Relaxed surfaces of Mo2C (Pbcn)

Miller indices refer to the conventional cell with roughly a = 4.7 Å, b = 6.1 Å, c = 5.2 Å. A slab's termination, or an adsorbate's site, needn't be the most stable one. Unless it was free, the lattice is the bulk crystal's, which may come from another functional.

A (111) slab with C4 beyond the crystal's formula (C34Mo60), relaxed in r2SCAN:
94
Lattice="7.6768 0 0 1.8697 12.8091 0 0 0 28.9524" pbc="T T F"
C 7.372 2.983 8.812
C 2.067 0.215 9.434
Mo 4.092 0.88 9.437
Mo 1.338 2.213 9.447
C 6.823 6.598 9.405
C 6.036 0.257 9.519
C 3.141 6.767 9.508
Mo 1.156 7.294 9.482
Mo 6.061 8.56 9.617
Mo 7.558 4.654 9.894
Mo 4.628 11.14 10.02
C 1.919 3.994 10.198
Mo 4.935 6.013 10.191
C 2.677 10.408 10.207
C 6.642 10.411 10.151
Mo 2.04 12.41 10.202
C 5.504 4.06 10.318
Mo 6.42 2.11 10.486
Mo 3.526 8.523 10.578
Mo 3.74 3.176 10.791
Mo 8.487 9.633 10.781
Mo 2.243 5.757 11.252
Mo 7.004 12.158 11.269
Mo 2.532 0.591 11.636
Mo 7.267 7.045 11.585
Mo 1.086 3.137 12.063
Mo 5.867 9.539 12.091
Mo 6.068 4.35 12.383
Mo 3.181 10.778 12.357
C 6.794 2.406 12.543
C 2.986 2.422 12.603
C 3.912 8.826 12.59
C 7.78 8.833 12.578
Mo 7.537 0.454 12.762
Mo 4.641 6.856 12.78
Mo 4.897 1.714 13.175
Mo 1.997 8.13 13.184
C 2.725 6.167 13.313
C 7.496 12.565 13.323
C 6.563 6.165 13.361
C 3.633 12.572 13.398
Mo 3.47 4.218 13.589
Mo 8.254 10.626 13.584
Mo 0.81 5.421 13.796
Mo 5.575 11.854 13.835
Mo 7.007 7.949 14.347
Mo 2.229 1.561 14.367
Mo 7.318 2.767 14.585
Mo 4.409 9.188 14.605
Mo 5.841 5.283 15.117
Mo 2.93 11.716 15.157
Mo 6.076 0.11 15.363
Mo 3.162 6.511 15.368
C 3.92 4.572 15.63
C 7.783 4.565 15.554
C 4.853 10.972 15.592
C 8.692 10.97 15.639
Mo 4.65 2.614 15.777
Mo 1.743 9.007 15.768
Mo 2.009 3.874 16.191
Mo 6.775 10.281 16.172
C 6.561 1.906 16.349
C 2.752 1.922 16.409
C 3.636 8.304 16.374
C 7.504 8.311 16.362
Mo 8.235 6.359 16.596
Mo 5.348 12.787 16.569
Mo 0.783 1.191 16.889
Mo 5.55 7.598 16.861
Mo 7.014 3.737 17.316
Mo 4.15 10.092 17.368
Mo 4.413 4.979 17.683
Mo 9.173 11.38 17.701
Mo 5.807 1.152 18.162
Mo 2.929 7.505 18.171
Mo 7.89 8.614 18.374
Mo 3.127 2.218 18.467
C 4.043 0.268 18.634
C 1.063 6.73 18.745
C 7.627 0.334 18.754
Mo 1.699 4.727 18.75
C 4.774 6.726 18.801
Mo 6.481 11.124 18.762
Mo 6.788 5.997 18.933
Mo 3.858 12.483 19.058
Mo 5.355 8.577 19.335
C 3.511 4.071 19.434
C 8.275 10.37 19.444
Mo 0.532 2.115 19.505
Mo 5.455 3.448 19.516
C 7.479 4.113 19.518
Mo 2.583 9.843 19.471
C 4.594 10.539 19.547
C 2.175 1.345 20.14

A (111) slab with C3 beyond the crystal's formula (C34Mo62), relaxed in r2SCAN:
96
Lattice="7.6768 0 0 1.8697 12.8091 0 0 0 28.9524" pbc="T T F"
C 0.96 3.674 8.13
Mo 2.446 4.843 8.764
C 3.16 6.753 9.34
C 2.001 0.25 9.429
Mo 4.048 0.939 9.422
Mo 1.27 2.242 9.44
C 6.734 6.608 9.393
Mo 1.099 7.273 9.384
C 5.993 0.334 9.509
Mo 6.028 8.558 9.628
Mo 7.529 4.703 9.764
Mo 4.59 11.163 9.994
C 6.601 10.425 10.14
C 5.615 3.963 10.184
Mo 4.922 5.923 10.168
C 2.649 10.402 10.189
Mo 1.997 12.407 10.175
C 1.811 4.046 10.47
Mo 6.442 2.092 10.582
Mo 3.433 8.469 10.556
Mo 3.742 3.203 10.722
Mo 8.453 9.631 10.749
Mo 2.188 5.901 11.322
Mo 6.981 12.154 11.26
Mo 2.547 0.612 11.596
Mo 7.3 7.011 11.567
Mo 5.85 9.523 12.071
Mo 1.078 3.147 12.156
Mo 6.063 4.373 12.336
Mo 3.181 10.768 12.331
C 3.016 2.44 12.566
C 6.799 2.418 12.587
C 3.909 8.817 12.578
C 7.776 8.821 12.552
Mo 7.549 0.447 12.762
Mo 4.639 6.85 12.775
Mo 4.89 1.71 13.169
Mo 2.007 8.122 13.164
C 7.498 12.558 13.299
C 6.562 6.149 13.366
C 2.745 6.166 13.367
C 3.646 12.569 13.36
Mo 3.51 4.212 13.617
Mo 8.248 10.616 13.558
Mo 0.81 5.415 13.828
Mo 5.569 11.851 13.813
Mo 2.246 1.556 14.342
Mo 7.014 7.96 14.333
Mo 7.3 2.772 14.61
Mo 4.402 9.177 14.619
Mo 5.847 5.286 15.14
Mo 2.929 11.722 15.125
Mo 6.037 0.116 15.336
Mo 3.169 6.521 15.394
C 7.771 4.568 15.593
C 4.854 10.988 15.587
C 8.671 10.971 15.586
C 3.918 4.579 15.654
Mo 4.656 2.618 15.783
Mo 1.733 9.016 15.788
Mo 1.998 3.881 16.19
Mo 6.777 10.287 16.178
C 2.747 1.91 16.366
C 6.53 1.888 16.387
C 3.64 8.316 16.4
C 7.508 8.32 16.375
Mo 8.236 6.37 16.621
Mo 5.353 12.764 16.616
Mo 0.791 1.181 16.796
Mo 5.567 7.615 16.881
Mo 7 3.716 17.357
Mo 4.116 10.126 17.386
Mo 9.228 11.236 17.631
Mo 4.436 4.983 17.693
Mo 5.805 1.125 18.23
Mo 2.964 7.506 18.203
Mo 3.104 2.236 18.37
Mo 7.983 8.668 18.396
C 0.059 0.282 18.483
C 3.931 0.365 18.768
Mo 1.743 4.73 18.777
C 1.09 6.735 18.763
C 4.815 6.712 18.812
Mo 6.494 11.214 18.784
Mo 6.826 5.974 18.959
Mo 3.887 12.435 19.188
Mo 5.388 8.579 19.324
C 3.553 3.994 19.444
Mo 0.6 2.086 19.512
Mo 5.498 3.389 19.53
C 7.545 4.078 19.523
Mo 2.64 9.864 19.569
C 8.256 10.384 19.612
C 4.682 10.529 19.559
Mo 8.97 12.294 20.189
C 0.91 0.654 20.822
